Crystal record: MoCd12 (Im-3)

This crystal was modelled from VAl12 (Im-3; itself a constructed crystal) by replacing Al by Cd, then replacing V by Mo.

We optimised the atoms and lattice with plane-wave r2SCAN in VASP, keeping the symmetry. For comparison we relaxed it with PBEsol (GPAW) and the machine-learned potential MACE-MPA-0.

Computing times, on virtual CPUs of a shared Intel Xeon server
Method | k-points | One run
r2SCAN (VASP) | 6×6×6 | not given
PBEsol (GPAW) | 6×6×6 | 2.1 min on 4 CPUs
OFR2 (VASP) | 6×6×6 | not given
MACE-MPA-0 | n/a | under 1 s on 1 CPU
PBEsol+DMFT (w2dynamics) | 6×6×6 | not given
One run is the wall time to compute the 13-atom cell from scratch, at fixed geometry with those k-points, plus any analysis of its bands, orbitals and charges, which differs between methods. DMFT's k-points and times are for primitive cells, which can have fewer atoms, and one run covers its bands and all the iterations of its loop.

The density of states is a broadened average over interpolated bands, and can be 20% or more from the value at the Fermi level itself.

The crystal is cubic (Im-3). Its primitive cell in extended XYZ format, in Å:
13
Lattice="-4.1245 4.1245 4.1245 4.1245 -4.1245 4.1245 4.1245 4.1245 -4.1245" pbc="T T T"
Cd 5.689 1.499 0
Cd -1.565 2.625 4.125
Cd 1.565 2.625 4.125
Cd 2.56 1.499 0
Cd 2.625 4.125 -1.565
Cd 1.499 0 5.689
Cd 1.499 0 2.56
Cd 2.625 4.125 1.565
Cd 0 2.56 1.499
Cd 4.125 1.565 2.625
Cd 4.125 -1.565 2.625
Cd 0 5.689 1.499
Mo 0 0 0

At 0 K, MACE-MPA-0 finds no imaginary vibration at the zone centre. In r2SCAN it is unstable against its elements.

Property | Method and value
Formation energy (eV/atom) | r2SCAN gives 0.151, PBEsol gives 0.144, MACE-MPA-0 gives 0.136
Volume per atom (Å³) | r2SCAN gives 21.59, PBEsol gives 20.57, MACE-MPA-0 gives 22.34
Bulk modulus (GPa) | MACE-MPA-0 gives 52
Density of states within 0.4 eV of E_F (states/eV per atom) | r2SCAN gives 0.40, PBEsol gives 0.43

It has no band gap in r2SCAN, and the states at the Fermi level are mainly Mo d and Cd p. Dynamical mean-field theory (PBEsol+DMFT in w2dynamics; U = 3.2 eV and J = 0.53 eV on Mo d) describes the paramagnet at 600 K. Such results depend on U and J. The paramagnet is a Fermi liquid. It has a mass enhancement of 1.2 and no large unscreened d moment.